Relaxed structures: P-4m2 CdZnTe2(100) [zincblende (110)] on P63/mmc MoTe2(0001)

4 cells of CdZnTe2(100) on 10 of MoTe2(0001), with [001] along [1-100]; the film is strained by +0.0% and −3.8% in the plane and +2.1% along its normal. The learned potential PET-MAD placed the film on the substrate, for up to three pairs of terminations. DFT then relaxed up to 6 Å on each side of the interface, with the rest of the substrate held and the rest of the film rigid, and the same atoms of each slab alone.

The interface (20 Cd, 40 Mo, 120 Te and 20 Zn atoms), relaxed in r2SCAN+rVV10:
200
Lattice="0 6.1415 0 -17.7291 0 0 0 0 64" pbc="T T F"
Te -15.961 1.024 7.535
Te -12.415 1.024 7.535
Te -8.87 1.024 7.535
Te -5.324 1.024 7.535
Te -1.778 1.024 7.535
Te -14.188 4.094 7.535
Te -10.642 4.094 7.535
Te -7.097 4.094 7.535
Te -3.551 4.094 7.535
Te -0.005 4.094 7.535
Mo -14.19 2.048 9.324
Mo -10.644 2.048 9.324
Mo -7.099 2.048 9.324
Mo -3.553 2.048 9.324
Mo -0.007 2.048 9.324
Mo -15.963 5.119 9.324
Mo -12.417 5.119 9.324
Mo -8.871 5.119 9.324
Mo -5.326 5.119 9.324
Mo -1.78 5.119 9.324
Te -15.962 1.024 11.118
Te -12.416 1.024 11.118
Te -8.87 1.024 11.118
Te -5.325 1.024 11.118
Te -1.779 1.024 11.118
Te -14.189 4.094 11.118
Te -10.643 4.094 11.118
Te -7.098 4.094 11.118
Te -3.552 4.094 11.118
Te -0.006 4.094 11.118
Te -14.183 2.047 14.596
Te -10.637 2.047 14.596
Te -7.092 2.047 14.596
Te -3.546 2.047 14.596
Te 0 2.047 14.596
Te -15.956 5.118 14.596
Te -12.41 5.118 14.596
Te -8.865 5.118 14.596
Te -5.319 5.118 14.596
Te -1.773 5.118 14.596
Mo -15.956 1.024 16.391
Mo -12.41 1.024 16.391
Mo -8.865 1.024 16.391
Mo -5.319 1.024 16.391
Mo -1.773 1.024 16.391
Mo -14.183 4.094 16.391
Mo -10.637 4.094 16.391
Mo -7.092 4.094 16.391
Mo -3.546 4.094 16.391
Mo 0 4.094 16.391
Te -14.183 2.047 18.187
Te -10.637 2.047 18.187
Te -7.092 2.047 18.187
Te -3.546 2.047 18.187
Te 0 2.047 18.187
Te -15.956 5.118 18.187
Te -12.41 5.118 18.187
Te -8.865 5.118 18.187
Te -5.319 5.118 18.187
Te -1.773 5.118 18.187
Te -15.956 1.024 21.716
Te -12.41 1.024 21.716
Te -8.865 1.024 21.716
Te -5.319 1.024 21.716
Te -1.773 1.024 21.716
Te -14.183 4.094 21.716
Te -10.637 4.094 21.716
Te -7.092 4.094 21.716
Te -3.546 4.094 21.716
Te 0 4.094 21.716
Mo -14.183 2.047 23.511
Mo -10.637 2.047 23.511
Mo -7.092 2.047 23.511
Mo -3.546 2.047 23.511
Mo 0 2.047 23.511
Mo -15.956 5.118 23.511
Mo -12.41 5.118 23.511
Mo -8.865 5.118 23.511
Mo -5.319 5.118 23.511
Mo -1.773 5.118 23.511
Te -15.956 1.024 25.306
Te -12.41 1.024 25.306
Te -8.865 1.024 25.306
Te -5.319 1.024 25.306
Te -1.773 1.024 25.306
Te -14.183 4.094 25.306
Te -10.637 4.094 25.306
Te -7.092 4.094 25.306
Te -3.546 4.094 25.306
Te 0 4.094 25.306
Te -17.718 2.029 28.778
Te -14.173 2.042 28.783
Te -10.629 2.029 28.778
Te -7.082 2.006 28.77
Te -3.535 2.007 28.77
Te -15.945 5.116 28.769
Te -12.402 5.116 28.769
Te -8.858 5.104 28.762
Te -5.309 5.097 28.758
Te -1.76 5.104 28.762
Mo -7.083 4.06 30.538
Mo -3.535 4.06 30.538
Mo -15.945 1.011 30.575
Mo -12.401 1.011 30.575
Mo -8.855 1 30.575
Mo -5.309 0.994 30.575
Mo -1.762 1 30.575
Mo -17.718 4.087 30.555
Mo -14.174 4.102 30.564
Mo -10.629 4.086 30.555
Te -8.837 5.078 32.34
Te -5.309 5.062 32.324
Te -1.781 5.078 32.341
Te -7.086 2.03 32.362
Te -3.531 2.031 32.361
Te -17.713 2.051 32.355
Te -14.173 2.062 32.35
Te -10.633 2.05 32.355
Te -15.956 5.103 32.366
Te -12.39 5.102 32.365
Te -14.163 0.317 35.754
Te -9.753 0.338 35.773
Te -0.843 0.337 35.773
Te -5.3 0.355 35.797
Cd -7.533 1.845 36.308
Cd -3.065 1.844 36.302
Cd -16.361 1.83 36.364
Cd -11.966 1.83 36.363
Te -3.084 3.878 38.15
Zn -14.163 5.337 38.112
Zn -9.72 5.341 38.117
Zn -5.297 5.341 38.127
Zn -0.878 5.34 38.117
Te -16.381 3.887 38.169
Te -11.945 3.887 38.168
Te -7.513 3.88 38.153
Te -14.16 0.531 40.409
Te -9.726 0.532 40.413
Te -5.295 0.534 40.417
Te -0.866 0.532 40.412
Cd -16.377 2.225 40.42
Cd -11.943 2.226 40.419
Cd -7.511 2.231 40.412
Cd -3.079 2.232 40.411
Te -16.377 3.866 42.674
Te -11.945 3.866 42.674
Te -7.513 3.866 42.674
Te -3.081 3.866 42.674
Zn -14.162 5.294 42.674
Zn -9.729 5.294 42.674
Zn -5.297 5.294 42.674
Zn -0.865 5.294 42.674
Te -14.161 0.54 44.937
Te -9.729 0.54 44.937
Te -5.296 0.54 44.937
Te -0.864 0.54 44.937
Cd -16.377 2.231 44.936
Cd -11.945 2.231 44.936
Cd -7.513 2.231 44.936
Cd -3.08 2.231 44.936
Te -16.377 3.866 47.199
Te -11.945 3.866 47.199
Te -7.513 3.866 47.199
Te -3.081 3.866 47.199
Zn -14.162 5.294 47.199
Zn -9.729 5.294 47.199
Zn -5.297 5.294 47.199
Zn -0.865 5.294 47.199
Te -14.161 0.54 49.461
Te -9.729 0.54 49.461
Te -5.296 0.54 49.461
Te -0.864 0.54 49.461
Cd -16.377 2.231 49.461
Cd -11.945 2.231 49.461
Cd -7.513 2.231 49.461
Cd -3.08 2.231 49.461
Te -16.377 3.866 51.723
Te -11.945 3.866 51.723
Te -7.513 3.866 51.723
Te -3.081 3.866 51.723
Zn -14.162 5.294 51.724
Zn -9.729 5.294 51.724
Zn -5.297 5.294 51.724
Zn -0.865 5.294 51.724
Te -14.162 0.607 53.909
Te -9.73 0.607 53.909
Te -5.297 0.607 53.909
Te -0.865 0.607 53.909
Cd -16.377 2.329 54.105
Cd -11.944 2.329 54.105
Cd -7.512 2.329 54.105
Cd -3.08 2.329 54.105
Zn -14.164 4.879 55.705
Zn -9.732 4.879 55.705
Zn -5.3 4.879 55.705
Zn -0.867 4.879 55.705
Te -16.378 3.773 56.511
Te -11.946 3.773 56.511
Te -7.514 3.773 56.511
Te -3.081 3.773 56.511

The strained slab of P-4m2 CdZnTe2(100) [zincblende (110)] alone (20 Cd, 40 Te and 20 Zn atoms), relaxed in r2SCAN+rVV10:
80
Lattice="0 6.1415 0 -17.7291 0 0 0 0 34.56" pbc="T T F"
Te -14.163 0.29 6.891
Te -9.731 0.289 6.888
Te -5.298 0.29 6.89
Te -0.866 0.289 6.887
Cd -16.378 1.73 7.619
Cd -11.947 1.729 7.619
Cd -7.514 1.729 7.62
Cd -3.083 1.729 7.619
Zn -14.164 5.304 9.249
Zn -9.732 5.305 9.249
Zn -5.299 5.305 9.249
Zn -0.867 5.305 9.248
Te -16.38 3.854 9.352
Te -11.948 3.854 9.351
Te -7.516 3.855 9.352
Te -3.083 3.855 9.351
Te -14.157 0.512 11.558
Te -9.724 0.512 11.558
Te -5.293 0.513 11.558
Te -0.86 0.512 11.558
Cd -16.371 2.205 11.612
Cd -11.938 2.205 11.612
Cd -7.506 2.205 11.612
Cd -3.074 2.205 11.612
Te -16.378 3.864 13.836
Te -11.946 3.864 13.836
Te -7.513 3.864 13.836
Te -3.081 3.864 13.836
Zn -14.162 5.293 13.836
Zn -9.73 5.293 13.836
Zn -5.298 5.293 13.836
Zn -0.865 5.293 13.836
Te -14.161 0.539 16.098
Te -9.729 0.539 16.098
Te -5.297 0.539 16.098
Te -0.865 0.539 16.098
Cd -16.378 2.23 16.098
Cd -11.945 2.23 16.098
Cd -7.513 2.23 16.098
Cd -3.081 2.23 16.098
Te -16.378 3.864 18.36
Te -11.946 3.864 18.36
Te -7.513 3.864 18.36
Te -3.081 3.864 18.36
Zn -14.162 5.293 18.361
Zn -9.73 5.293 18.361
Zn -5.298 5.293 18.361
Zn -0.865 5.293 18.361
Te -14.161 0.539 20.623
Te -9.729 0.539 20.623
Te -5.297 0.539 20.623
Te -0.865 0.539 20.623
Cd -16.378 2.23 20.623
Cd -11.945 2.23 20.623
Cd -7.513 2.23 20.623
Cd -3.081 2.23 20.623
Te -16.378 3.864 22.885
Te -11.946 3.864 22.885
Te -7.513 3.864 22.885
Te -3.081 3.864 22.885
Zn -14.162 5.293 22.886
Zn -9.73 5.293 22.886
Zn -5.298 5.293 22.886
Zn -0.865 5.293 22.886
Te -14.162 0.605 25.071
Te -9.73 0.605 25.071
Te -5.298 0.605 25.071
Te -0.866 0.605 25.071
Cd -16.377 2.328 25.266
Cd -11.945 2.328 25.266
Cd -7.513 2.328 25.266
Cd -3.08 2.328 25.266
Zn -14.165 4.878 26.866
Zn -9.732 4.878 26.866
Zn -5.3 4.878 26.866
Zn -0.868 4.878 26.866
Te -16.379 3.772 27.673
Te -11.947 3.772 27.673
Te -7.514 3.772 27.673
Te -3.082 3.772 27.673

The interface (20 Cd, 40 Mo, 120 Te and 20 Zn atoms), relaxed in r2SCAN+rVV10:
200
Lattice="0 6.1415 0 -17.7291 0 0 0 0 64" pbc="T T F"
Te -15.961 1.024 7.473
Te -12.415 1.024 7.473
Te -8.87 1.024 7.473
Te -5.324 1.024 7.473
Te -1.778 1.024 7.473
Te -14.188 4.094 7.473
Te -10.642 4.094 7.473
Te -7.097 4.094 7.473
Te -3.551 4.094 7.473
Te -0.005 4.094 7.473
Mo -14.19 2.048 9.262
Mo -10.644 2.048 9.262
Mo -7.099 2.048 9.262
Mo -3.553 2.048 9.262
Mo -0.007 2.048 9.262
Mo -15.963 5.119 9.262
Mo -12.417 5.119 9.262
Mo -8.871 5.119 9.262
Mo -5.326 5.119 9.262
Mo -1.78 5.119 9.262
Te -15.962 1.024 11.056
Te -12.416 1.024 11.056
Te -8.87 1.024 11.056
Te -5.325 1.024 11.056
Te -1.779 1.024 11.056
Te -14.189 4.094 11.056
Te -10.643 4.094 11.056
Te -7.098 4.094 11.056
Te -3.552 4.094 11.056
Te -0.006 4.094 11.056
Te -14.183 2.047 14.534
Te -10.637 2.047 14.534
Te -7.092 2.047 14.534
Te -3.546 2.047 14.534
Te 0 2.047 14.534
Te -15.956 5.118 14.534
Te -12.41 5.118 14.534
Te -8.865 5.118 14.534
Te -5.319 5.118 14.534
Te -1.773 5.118 14.534
Mo -15.956 1.024 16.33
Mo -12.41 1.024 16.33
Mo -8.865 1.024 16.33
Mo -5.319 1.024 16.33
Mo -1.773 1.024 16.33
Mo -14.183 4.094 16.33
Mo -10.637 4.094 16.33
Mo -7.092 4.094 16.33
Mo -3.546 4.094 16.33
Mo 0 4.094 16.33
Te -14.183 2.047 18.125
Te -10.637 2.047 18.125
Te -7.092 2.047 18.125
Te -3.546 2.047 18.125
Te 0 2.047 18.125
Te -15.956 5.118 18.125
Te -12.41 5.118 18.125
Te -8.865 5.118 18.125
Te -5.319 5.118 18.125
Te -1.773 5.118 18.125
Te -15.956 1.024 21.654
Te -12.41 1.024 21.654
Te -8.865 1.024 21.654
Te -5.319 1.024 21.654
Te -1.773 1.024 21.654
Te -14.183 4.094 21.654
Te -10.637 4.094 21.654
Te -7.092 4.094 21.654
Te -3.546 4.094 21.654
Te 0 4.094 21.654
Mo -14.183 2.047 23.449
Mo -10.637 2.047 23.449
Mo -7.092 2.047 23.449
Mo -3.546 2.047 23.449
Mo 0 2.047 23.449
Mo -15.956 5.118 23.449
Mo -12.41 5.118 23.449
Mo -8.865 5.118 23.449
Mo -5.319 5.118 23.449
Mo -1.773 5.118 23.449
Te -15.956 1.024 25.245
Te -12.41 1.024 25.245
Te -8.865 1.024 25.245
Te -5.319 1.024 25.245
Te -1.773 1.024 25.245
Te -14.183 4.094 25.245
Te -10.637 4.094 25.245
Te -7.092 4.094 25.245
Te -3.546 4.094 25.245
Te 0 4.094 25.245
Te -14.179 2.044 28.705
Te -17.727 2.052 28.708
Te -10.632 2.051 28.707
Te -7.087 2.064 28.713
Te -3.542 2.065 28.714
Te -15.952 5.102 28.712
Te -12.406 5.101 28.712
Te -8.86 5.121 28.72
Te -5.314 5.134 28.725
Te -1.769 5.123 28.72
Mo -15.953 1.011 30.488
Mo -12.405 1.01 30.488
Mo -8.859 1.035 30.501
Mo -1.77 1.037 30.503
Mo -5.315 1.051 30.509
Mo -17.724 4.093 30.514
Mo -14.179 4.086 30.515
Mo -10.633 4.092 30.514
Mo -7.087 4.103 30.516
Mo -3.541 4.104 30.516
Te -17.71 2.034 32.289
Te -14.178 2.019 32.274
Te -10.648 2.032 32.287
Te -7.097 2.056 32.309
Te -3.534 2.057 32.309
Te -15.954 5.118 32.305
Te -12.403 5.117 32.305
Te -8.857 5.137 32.297
Te -5.314 5.15 32.291
Te -1.771 5.138 32.297
Te -5.353 3.527 35.78
Te -0.931 3.547 35.788
Te -14.218 3.58 35.794
Te -9.776 3.552 35.789
Zn -7.558 4.646 36.591
Zn -3.147 4.644 36.59
Zn -16.447 4.66 36.584
Zn -11.991 4.661 36.586
Cd -14.218 2.069 38.143
Cd -9.785 2.063 38.152
Cd -5.353 2.06 38.157
Cd -0.921 2.061 38.152
Te -16.433 0.363 38.395
Te -12.002 0.364 38.395
Te -7.568 0.355 38.394
Te -3.138 0.354 38.394
Te -14.218 3.614 40.523
Te -9.786 3.614 40.525
Te -5.353 3.615 40.526
Te -0.921 3.614 40.525
Zn -3.137 5.05 40.612
Zn -16.433 5.051 40.61
Zn -12.003 5.052 40.61
Zn -7.57 5.05 40.612
Te -16.433 0.323 42.829
Te -12.001 0.323 42.829
Te -7.569 0.323 42.829
Te -3.137 0.323 42.829
Cd -14.217 2.014 42.828
Cd -9.785 2.014 42.828
Cd -5.353 2.014 42.828
Cd -0.92 2.014 42.828
Te -14.218 3.648 45.091
Te -9.785 3.648 45.091
Te -5.353 3.648 45.091
Te -0.921 3.648 45.091
Zn -16.434 5.077 45.091
Zn -12.002 5.077 45.091
Zn -7.57 5.077 45.091
Zn -3.137 5.077 45.091
Te -16.433 0.323 47.353
Te -12.001 0.323 47.353
Te -7.569 0.323 47.353
Te -3.137 0.323 47.353
Cd -14.217 2.014 47.353
Cd -9.785 2.014 47.353
Cd -5.353 2.014 47.353
Cd -0.92 2.014 47.353
Te -14.218 3.648 49.616
Te -9.785 3.648 49.616
Te -5.353 3.648 49.616
Te -0.921 3.648 49.616
Zn -16.434 5.077 49.616
Zn -12.002 5.077 49.616
Zn -7.57 5.077 49.616
Zn -3.137 5.077 49.616
Te -16.433 0.323 51.878
Te -12.001 0.323 51.878
Te -7.569 0.323 51.878
Te -3.137 0.323 51.878
Cd -14.217 2.014 51.878
Cd -9.785 2.014 51.878
Cd -5.353 2.014 51.878
Cd -0.92 2.014 51.878
Te -14.223 3.679 54.115
Te -9.79 3.679 54.115
Te -5.358 3.679 54.115
Te -0.926 3.679 54.115
Zn -16.439 5.133 54.193
Zn -12.007 5.133 54.193
Zn -7.574 5.133 54.193
Zn -3.142 5.133 54.193
Cd -14.223 1.55 55.845
Cd -9.791 1.55 55.845
Cd -5.358 1.55 55.845
Cd -0.926 1.55 55.845
Te -16.439 0.107 56.561
Te -12.007 0.107 56.561
Te -7.575 0.107 56.561
Te -3.142 0.107 56.561

The strained slab of P-4m2 CdZnTe2(100) [zincblende (110)] alone (20 Cd, 40 Te and 20 Zn atoms), relaxed in r2SCAN+rVV10:
80
Lattice="0 6.1415 0 -17.7291 0 0 0 0 34.56" pbc="T T F"
Te -14.219 3.54 6.883
Te -9.787 3.537 6.881
Te -5.356 3.537 6.881
Te -0.925 3.538 6.882
Zn -16.439 4.637 7.716
Zn -12.005 4.637 7.716
Zn -7.573 4.638 7.715
Zn -3.142 4.636 7.716
Cd -14.218 2.059 9.265
Cd -9.786 2.059 9.265
Cd -5.354 2.059 9.264
Cd -0.92 2.059 9.265
Te -16.435 0.349 9.522
Te -12.003 0.35 9.521
Te -7.572 0.35 9.521
Te -3.139 0.35 9.522
Te -14.219 3.613 11.644
Te -9.787 3.611 11.644
Te -5.355 3.611 11.645
Te -0.923 3.612 11.644
Zn -16.436 5.046 11.74
Zn -12.002 5.046 11.739
Zn -7.572 5.046 11.739
Zn -3.139 5.046 11.74
Te -16.432 0.326 13.947
Te -12 0.326 13.947
Te -7.568 0.326 13.947
Te -3.135 0.326 13.947
Cd -14.216 2.017 13.946
Cd -9.784 2.017 13.946
Cd -5.352 2.017 13.946
Cd -0.919 2.017 13.946
Te -14.217 3.651 16.209
Te -9.784 3.651 16.209
Te -5.352 3.651 16.209
Te -0.92 3.651 16.209
Zn -16.433 5.08 16.209
Zn -12.001 5.08 16.209
Zn -7.569 5.08 16.209
Zn -3.136 5.08 16.209
Te -16.432 0.326 18.471
Te -12 0.326 18.471
Te -7.568 0.326 18.471
Te -3.135 0.326 18.471
Cd -14.216 2.017 18.471
Cd -9.784 2.017 18.471
Cd -5.352 2.017 18.471
Cd -0.919 2.017 18.471
Te -14.217 3.651 20.733
Te -9.784 3.651 20.733
Te -5.352 3.651 20.733
Te -0.92 3.651 20.733
Zn -16.433 5.08 20.734
Zn -12.001 5.08 20.734
Zn -7.569 5.08 20.734
Zn -3.136 5.08 20.734
Te -16.432 0.326 22.996
Te -12 0.326 22.996
Te -7.568 0.326 22.996
Te -3.135 0.326 22.996
Cd -14.216 2.017 22.996
Cd -9.784 2.017 22.996
Cd -5.352 2.017 22.996
Cd -0.919 2.017 22.996
Te -14.222 3.681 25.233
Te -9.789 3.681 25.233
Te -5.357 3.681 25.233
Te -0.925 3.681 25.233
Zn -16.438 5.136 25.311
Zn -12.005 5.136 25.311
Zn -7.573 5.136 25.311
Zn -3.141 5.136 25.311
Cd -14.222 1.553 26.962
Cd -9.79 1.553 26.962
Cd -5.357 1.553 26.962
Cd -0.925 1.553 26.962
Te -16.438 0.11 27.679
Te -12.006 0.11 27.679
Te -7.574 0.11 27.679
Te -3.141 0.11 27.679
